Relaxed structures: SrFeAlSe4

Hydrostatic pressure was applied to SrFeAlSe4. The atoms and the lattice relaxed at each pressure.

SrFeAlSe4 (P4/nbm), spin-polarized, relaxed in PBEsol (VASP):
{"group": "P4/nbm", "origin": 2, "cell": {"a": 7.687, "c": 6.056}, "sites": [["Al", "2c", 0.25, 0.75, 0], ["Fe", "2d", 0.25, 0.75, 0.5], ["Se", "8m", 0.0788, 0.5788, 0.2517], ["Sr", "2a", 0.25, 0.25, 0]]}

SrFeAlSe4 (P4/nbm), spin-polarized, relaxed in WC (GPAW):
{"group": "P4/nbm", "origin": 2, "cell": {"a": 7.681, "c": 6.076}, "sites": [["Al", "2c", 0.25, 0.75, 0], ["Fe", "2d", 0.25, 0.75, 0.5], ["Se", "8m", 0.0788, 0.5788, 0.2509], ["Sr", "2a", 0.25, 0.25, 0]]}

SrFeAlSe4 (P4/nbm), spin-polarized, relaxed in rSCAN (VASP):
{"group": "P4/nbm", "origin": 2, "cell": {"a": 7.829, "c": 6.181}, "sites": [["Al", "2c", 0.25, 0.75, 0], ["Fe", "2d", 0.25, 0.75, 0.5], ["Se", "8m", 0.0837, 0.5837, 0.2473], ["Sr", "2a", 0.25, 0.25, 0]]}

SrFeAlSe4 (P4/nbm), at 1 GPa, spin-polarized, relaxed in PBEsol (VASP):
{"group": "P4/nbm", "origin": 2, "cell": {"a": 7.602, "c": 6.012}, "sites": [["Al", "2c", 0.25, 0.75, 0], ["Fe", "2d", 0.25, 0.75, 0.5], ["Se", "8m", 0.0768, 0.5768, 0.2527], ["Sr", "2a", 0.25, 0.25, 0]]}

SrFeAlSe4 (P4/nbm), at 1 GPa, spin-polarized, relaxed in WC (GPAW):
{"group": "P4/nbm", "origin": 2, "cell": {"a": 7.597, "c": 6.034}, "sites": [["Al", "2c", 0.25, 0.75, 0], ["Fe", "2d", 0.25, 0.75, 0.5], ["Se", "8m", 0.0768, 0.5768, 0.2519], ["Sr", "2a", 0.25, 0.25, 0]]}

SrFeAlSe4 (P4/nbm), at 1 GPa, spin-polarized, relaxed in rSCAN (VASP):
{"group": "P4/nbm", "origin": 2, "cell": {"a": 7.734, "c": 6.144}, "sites": [["Al", "2c", 0.25, 0.75, 0], ["Fe", "2d", 0.25, 0.75, 0.5], ["Se", "8m", 0.0817, 0.5817, 0.2482], ["Sr", "2a", 0.25, 0.25, 0]]}

SrFeAlSe4 (P4/nbm), at 2 GPa, spin-polarized, relaxed in PBEsol (VASP):
{"group": "P4/nbm", "origin": 2, "cell": {"a": 7.528, "c": 5.973}, "sites": [["Al", "2c", 0.25, 0.75, 0], ["Fe", "2d", 0.25, 0.75, 0.5], ["Se", "8m", 0.0751, 0.5751, 0.2536], ["Sr", "2a", 0.25, 0.25, 0]]}

SrFeAlSe4 (P4/nbm), at 2 GPa, spin-polarized, relaxed in WC (GPAW):
{"group": "P4/nbm", "origin": 2, "cell": {"a": 7.524, "c": 5.996}, "sites": [["Al", "2c", 0.25, 0.75, 0], ["Fe", "2d", 0.25, 0.75, 0.5], ["Se", "8m", 0.0751, 0.5751, 0.2528], ["Sr", "2a", 0.25, 0.25, 0]]}

SrFeAlSe4 (P4/nbm), at 2 GPa, spin-polarized, relaxed in rSCAN (VASP):
{"group": "P4/nbm", "origin": 2, "cell": {"a": 7.653, "c": 6.112}, "sites": [["Al", "2c", 0.25, 0.75, 0], ["Fe", "2d", 0.25, 0.75, 0.5], ["Se", "8m", 0.0801, 0.5801, 0.249], ["Sr", "2a", 0.25, 0.25, 0]]}

SrFeAlSe4 (P4/nbm), at 3 GPa, spin-polarized, relaxed in PBEsol (VASP):
{"group": "P4/nbm", "origin": 2, "cell": {"a": 7.464, "c": 5.936}, "sites": [["Al", "2c", 0.25, 0.75, 0], ["Fe", "2d", 0.25, 0.75, 0.5], ["Se", "8m", 0.0735, 0.5735, 0.2544], ["Sr", "2a", 0.25, 0.25, 0]]}

SrFeAlSe4 (P4/nbm), at 3 GPa, spin-polarized, relaxed in WC (GPAW):
{"group": "P4/nbm", "origin": 2, "cell": {"a": 7.46, "c": 5.962}, "sites": [["Al", "2c", 0.25, 0.75, 0], ["Fe", "2d", 0.25, 0.75, 0.5], ["Se", "8m", 0.0736, 0.5736, 0.2537], ["Sr", "2a", 0.25, 0.25, 0]]}

SrFeAlSe4 (P4/nbm), at 3 GPa, spin-polarized, relaxed in rSCAN (VASP):
{"group": "P4/nbm", "origin": 2, "cell": {"a": 7.583, "c": 6.087}, "sites": [["Al", "2c", 0.25, 0.75, 0], ["Fe", "2d", 0.25, 0.75, 0.5], ["Se", "8m", 0.0787, 0.5787, 0.2497], ["Sr", "2a", 0.25, 0.25, 0]]}
